Relaxed surfaces of SrIn2O4 (Pnma)

Miller indices refer to the conventional cell with roughly a = 9.8 Å, b = 3.3 Å, c = 11.5 Å. A slab's termination, or an adsorbate's site, needn't be the most stable one. Unless it was free, the lattice is the bulk crystal's, which may come from another functional.

A (001) slab (8 In, 16 O and 4 Sr atoms), relaxed in r2SCAN:
28
Lattice="3.2758 0 0 0 9.8495 0 0 0 26.1758" pbc="T T F"
O 0.819 4.887 7.87
O 2.457 7.834 8.468
Sr 0.819 2.656 8.61
In 2.457 5.721 8.866
In 0.819 9.014 8.955
O 2.457 0.75 9.05
O 2.457 3.641 10.097
O 0.819 6.143 10.482
O 0.819 9.179 11.05
In 2.457 0.766 11.448
In 0.819 4.204 11.485
Sr 2.457 7.353 11.93
O 0.819 2.063 12.109
O 2.457 4.741 12.774
O 2.457 9.666 13.402
O 0.819 6.988 14.067
Sr 2.457 2.429 14.246
In 2.457 5.69 14.728
In 0.819 9.129 14.691
O 0.819 4.255 15.126
O 0.819 1.218 15.694
O 2.457 8.566 16.079
O 2.457 5.675 17.125
In 0.819 4.089 17.221
In 2.457 0.796 17.309
Sr 0.819 7.581 17.565
O 2.457 2.909 17.708
O 0.819 9.811 18.306

A (410) slab (48 In, 96 O and 24 Sr atoms), relaxed in r2SCAN:
168
Lattice="11.5317 0 0 0 16.3924 0 0 0 26.5821" pbc="T T F"
Sr 5.363 6.541 7.534
Sr 0.403 14.737 7.534
O 0.019 0.583 7.736
O 5.747 8.779 7.736
O 2.611 2.56 7.768
O 3.154 10.756 7.768
O 5.137 4.193 8.215
O 0.629 12.389 8.215
O 7.637 6.06 8.259
O 9.661 14.256 8.259
In 4.584 2.062 8.447
In 1.483 4.073 8.435
In 1.182 10.258 8.447
In 4.283 12.27 8.435
O 6.73 1.859 8.451
In 7.243 3.971 8.514
O 10.567 10.056 8.451
In 10.055 12.167 8.514
O 4.007 0.034 8.601
O 1.758 8.23 8.601
Sr 9.985 7.497 8.729
Sr 7.313 15.694 8.729
In 10.366 1.748 8.772
O -0.001 5.552 8.774
In 6.932 9.945 8.772
O 5.767 13.748 8.774
O 9.163 3.359 9.091
O 8.134 11.555 9.091
Sr 1.877 0.804 9.54
Sr 3.889 9.001 9.54
O 0.335 2.891 9.826
O 2.606 5.119 9.819
O 5.431 11.088 9.826
O 3.16 13.315 9.819
In 1.324 6.81 10.121
O 5.057 6.775 10.078
O 0.708 14.971 10.078
In 4.441 15.007 10.121
O 9.461 0.512 10.226
O 7.836 8.708 10.226
In 7.198 6.619 10.339
In 10.1 14.815 10.339
In 4.588 4.625 10.368
In 1.178 12.821 10.368
O 3.959 2.516 10.529
In 10.438 4.443 10.482
O 1.807 10.713 10.529
In 6.86 12.639 10.482
O 6.731 4.425 10.59
O 10.566 12.621 10.59
O 6.02 0.032 10.838
O 11.278 8.229 10.838
Sr 7.503 1.996 10.921
O 9.179 6.089 10.93
Sr 9.795 10.192 10.921
O 8.118 14.285 10.93
O 2.56 7.733 11.625
O 3.206 15.929 11.625
O 0.343 5.532 11.723
O 5.423 13.728 11.723
Sr 1.875 3.464 11.782
Sr 3.891 11.66 11.782
O 0.828 1.147 12.129
In 4.545 1.168 12.126
O 4.938 9.343 12.129
In 1.221 9.364 12.126
O 9.677 3.171 12.151
O 7.621 11.367 12.151
In 10.229 1.061 12.299
In 4.541 7.192 12.303
In 7.069 9.257 12.299
In 1.225 15.389 12.303
O 6.686 7.056 12.448
O 10.612 15.252 12.448
O 3.959 5.08 12.477
In 10.388 7.032 12.451
O 1.807 13.276 12.477
In 6.91 15.228 12.451
O 6.057 2.663 12.88
Sr 7.607 4.668 12.908
O 11.241 10.859 12.88
Sr 9.69 12.864 12.908
O 8.252 0.474 12.999
O 9.046 8.67 12.999
O 3.28 2.144 13.583
O 2.486 10.341 13.583
Sr 1.841 6.147 13.674
O 0.291 8.152 13.702
Sr 3.924 14.343 13.674
O 5.475 16.348 13.702
O 0.92 3.759 14.135
In 4.622 3.783 14.131
O 9.725 5.735 14.106
In 1.144 11.979 14.131
O 4.846 11.955 14.135
O 7.573 13.931 14.106
In 1.303 1.557 14.283
In 10.307 3.622 14.279
In 4.463 9.754 14.283
In 6.991 11.818 14.279
O 3.911 7.644 14.431
O 1.855 15.84 14.431
In 6.987 1.451 14.456
O 10.704 1.472 14.453
In 10.311 9.647 14.456
O 6.594 9.668 14.453
Sr 7.641 7.351 14.8
Sr 9.656 15.547 14.8
O 6.109 5.283 14.859
O 11.188 13.479 14.859
O 8.326 3.082 14.957
O 8.971 11.278 14.957
Sr 4.029 0.623 15.661
O 5.512 2.586 15.744
O 3.414 4.726 15.653
Sr 1.737 8.819 15.661
O 0.254 10.782 15.744
O 2.352 12.922 15.653
O 0.965 6.39 15.992
O 4.8 14.586 15.992
O 7.573 0.102 16.053
In 4.672 6.372 16.1
O 9.725 8.298 16.053
In 1.094 14.568 16.1
In 1.432 4.196 16.243
In 10.354 6.19 16.214
In 4.334 12.392 16.243
In 6.944 14.386 16.214
O 2.07 2.107 16.356
O 3.696 10.303 16.356
In 7.09 4.004 16.461
O 10.823 4.04 16.504
O 6.474 12.236 16.504
In 10.207 12.201 16.461
O 8.372 5.696 16.763
O 6.101 7.923 16.756
O 8.926 13.892 16.763
O 11.197 16.119 16.756
Sr 9.654 1.814 17.042
Sr 7.643 10.01 17.042
O 3.398 7.456 17.492
O 2.368 15.652 17.492
In 1.166 0.87 17.81
O 5.765 5.262 17.808
In 4.6 9.066 17.81
O 0.001 13.459 17.808
Sr 4.219 3.317 17.853
Sr 1.547 11.514 17.853
O 7.524 2.585 17.981
O 9.773 10.781 17.981
In 6.948 0.557 18.136
O 4.802 0.759 18.131
In 7.249 6.741 18.147
In 1.477 6.844 18.068
In 10.35 8.753 18.136
O 0.964 8.955 18.131
In 10.049 14.938 18.147
In 4.289 15.04 18.068
O 1.871 4.755 18.323
O 3.895 12.951 18.323
O 10.903 6.622 18.367
O 6.395 14.818 18.367
O 8.92 0.058 18.814
O 11.512 2.035 18.846
O 8.377 8.254 18.814
O 5.785 10.231 18.846
Sr 11.129 4.274 19.048
Sr 6.169 12.47 19.048

A (100) slab (16 In, 32 O and 8 Sr atoms), relaxed in r2SCAN:
56
Lattice="3.2758 0 0 0 11.5317 0 0 0 34.9847" pbc="T T F"
Sr 0.819 1.851 7.921
O 2.457 3.587 8.171
O 2.457 0.085 8.631
O 0.819 6.589 9.303
In 0.819 4.509 9.367
In 0.819 10.295 9.397
O 2.457 9.134 9.945
O 0.819 2.395 10.316
In 2.457 7.043 10.572
O 2.457 4.84 10.878
In 2.457 1.246 11.022
O 0.819 11.314 11.282
O 0.819 7.702 12.088
Sr 2.457 9.684 12.536
Sr 0.819 4.073 12.602
O 2.457 1.962 13.032
O 2.457 5.536 13.84
In 0.819 7.006 14.176
O 0.819 10.712 14.225
In 0.819 1.323 14.391
O 2.457 8.298 14.783
O 0.819 3.287 15.281
In 2.457 10.276 15.705
O 2.457 0.884 15.845
In 2.457 4.577 15.833
O 0.819 6.047 16.198
O 0.819 9.645 17.054
Sr 2.457 7.557 17.401
Sr 0.819 1.792 17.584
O 2.457 3.88 17.931
O 2.457 0.281 18.787
O 0.819 6.65 19.139
In 0.819 10.343 19.152
In 0.819 4.51 19.28
O 2.457 9.053 19.703
O 0.819 2.532 20.201
In 2.457 7.089 20.593
In 2.457 1.24 20.809
O 2.457 4.946 20.76
O 0.819 11.302 21.144
O 0.819 7.728 21.952
Sr 0.819 3.918 22.449
Sr 2.457 9.838 22.382
O 2.457 1.936 22.897
O 2.457 5.548 23.702
In 0.819 7.012 23.963
O 0.819 10.606 24.107
In 0.819 1.277 24.413
O 2.457 8.161 24.668
O 0.819 3.368 25.039
In 2.457 4.529 25.588
In 2.457 10.274 25.618
O 2.457 0.823 25.681
O 0.819 5.851 26.353
O 0.819 9.353 26.814
Sr 2.457 7.617 27.064

A (101) slab (16 In, 32 O and 8 Sr atoms), relaxed in r2SCAN:
56
Lattice="3.2758 0 0 0 15.1655 0 0 0 30.98" pbc="T T F"
O 2.457 13.277 7.902
O 2.457 9.655 8.125
In 0.819 14.589 8.419
Sr 0.819 11.397 8.545
O 2.457 0.766 8.999
In 2.457 8.277 9.487
O 2.457 6.187 9.798
In 0.819 4.923 10.366
O 0.819 13.998 10.476
O 2.457 11.253 10.717
Sr 0.819 1.397 10.793
O 2.457 3.538 10.784
O 0.819 8.479 10.899
In 2.457 13.335 11.583
In 0.819 10.501 11.962
O 0.819 5.348 12.454
Sr 2.457 7.292 12.541
O 2.457 0.108 12.699
O 0.819 12.481 12.89
In 2.457 3.922 13.087
O 2.457 9.863 13.238
O 0.819 2.617 13.406
In 0.819 0.495 14.082
O 0.819 7.722 14.354
Sr 2.457 12.217 14.759
O 2.457 4.802 15.107
In 2.457 9.028 15.211
O 2.457 1.173 15.486
O 0.819 13.993 15.495
In 0.819 6.137 15.769
O 0.819 10.364 15.873
Sr 0.819 2.949 16.221
O 2.457 7.444 16.626
In 2.457 14.67 16.898
O 2.457 12.549 17.574
O 0.819 5.303 17.742
In 0.819 11.243 17.893
O 2.457 2.685 18.09
O 0.819 15.057 18.282
Sr 0.819 7.873 18.439
O 2.457 9.817 18.526
In 2.457 4.665 19.018
In 0.819 1.83 19.397
O 2.457 6.686 20.081
O 0.819 11.627 20.196
Sr 2.457 13.769 20.187
O 0.819 3.912 20.263
O 2.457 1.167 20.504
In 2.457 10.242 20.614
O 0.819 8.978 21.182
In 0.819 6.888 21.493
O 0.819 14.4 21.981
Sr 2.457 3.769 22.435
In 2.457 0.577 22.561
O 0.819 5.51 22.855
O 0.819 1.889 23.078

A (100) slab (32 In, 64 O and 16 Sr atoms), relaxed in r2SCAN:
112
Lattice="6.5517 0 0 0 11.5317 0 0 0 35.2132" pbc="T T F"
Sr 5.735 6.581 7.728
Sr 0.839 1.944 8.022
O 5.819 4.194 8.155
O 2.346 3.803 8.278
O 2.371 0.136 8.923
O 5.798 0.175 8.953
In 4.054 4.272 9.416
O 4.147 6.5 9.356
O 0.785 6.67 9.371
In 4.095 10.443 9.452
In 0.861 4.524 9.617
In 0.801 10.292 9.558
O 5.677 8.999 9.69
O 2.501 9.117 9.996
O 0.805 2.454 10.446
O 4.095 2.513 10.618
In 2.5 7.083 10.647
In 5.726 7.041 10.872
In 2.461 1.237 11.031
In 5.719 1.24 11.047
O 2.462 4.963 11.035
O 5.776 4.901 11.051
O 4.102 11.298 11.407
O 0.803 11.285 11.452
O 4.105 7.722 12.183
O 0.806 7.757 12.181
Sr 2.46 9.726 12.637
Sr 4.102 4.065 12.7
Sr 5.724 9.767 12.69
Sr 0.832 4.038 12.768
O 2.444 1.921 13.115
O 5.742 1.924 13.128
O 2.457 5.559 13.962
O 5.738 5.563 13.952
In 0.82 7.023 14.3
In 4.094 7.011 14.312
O 0.816 10.692 14.364
O 4.094 10.707 14.354
In 0.818 1.306 14.474
In 4.092 1.325 14.467
O 2.461 8.304 14.887
O 5.728 8.307 14.894
O 0.82 3.293 15.375
O 4.095 3.296 15.373
In 2.457 10.279 15.825
In 5.731 10.283 15.844
O 2.457 0.888 15.947
In 2.457 4.579 15.944
In 5.734 4.579 15.941
O 5.731 0.889 15.952
O 4.097 6.046 16.324
O 0.818 6.051 16.318
O 0.821 9.639 17.179
O 4.092 9.641 17.178
Sr 2.456 7.557 17.538
Sr 5.734 7.554 17.539
Sr 0.819 1.791 17.675
Sr 4.093 1.788 17.674
O 2.455 3.873 18.034
O 5.736 3.875 18.035
O 2.458 0.285 18.895
O 5.73 0.281 18.889
O 0.819 6.654 19.266
O 4.097 6.655 19.262
In 0.819 10.345 19.269
In 4.093 10.345 19.272
In 0.819 4.513 19.388
In 4.097 4.517 19.369
O 2.456 9.058 19.838
O 5.732 9.062 19.84
O 0.815 2.538 20.326
O 4.099 2.541 20.319
In 2.458 7.072 20.739
In 5.735 7.091 20.746
O 2.46 4.926 20.849
In 5.734 1.245 20.901
In 2.455 1.257 20.913
O 5.733 4.941 20.86
O 0.819 11.325 21.251
O 4.09 11.329 21.262
O 0.831 7.686 22.099
O 4.085 7.69 22.085
Sr 2.444 9.803 22.446
Sr 4.103 4.001 22.523
Sr 5.726 9.831 22.513
Sr 0.816 3.96 22.577
O 2.47 1.992 23.032
O 5.723 1.956 23.03
O 2.472 5.519 23.761
O 5.726 5.532 23.806
In 0.814 7.003 24.182
In 4.108 7.006 24.166
O 0.813 10.729 24.178
O 4.051 10.667 24.162
In 4.101 1.275 24.341
In 0.776 1.317 24.566
O 5.732 8.279 24.595
O 2.471 8.219 24.767
O 0.775 3.351 25.217
O 4.151 3.233 25.524
In 2.414 10.29 25.596
In 2.475 4.527 25.655
O 2.491 0.904 25.842
In 5.733 4.678 25.761
In 5.773 10.038 25.797
O 5.68 0.734 25.858
O 0.905 5.902 26.29
O 4.029 5.941 26.26
O 0.93 9.568 26.935
O 4.009 9.96 27.059
Sr 2.437 7.71 27.191
Sr 4.092 0.815 27.486
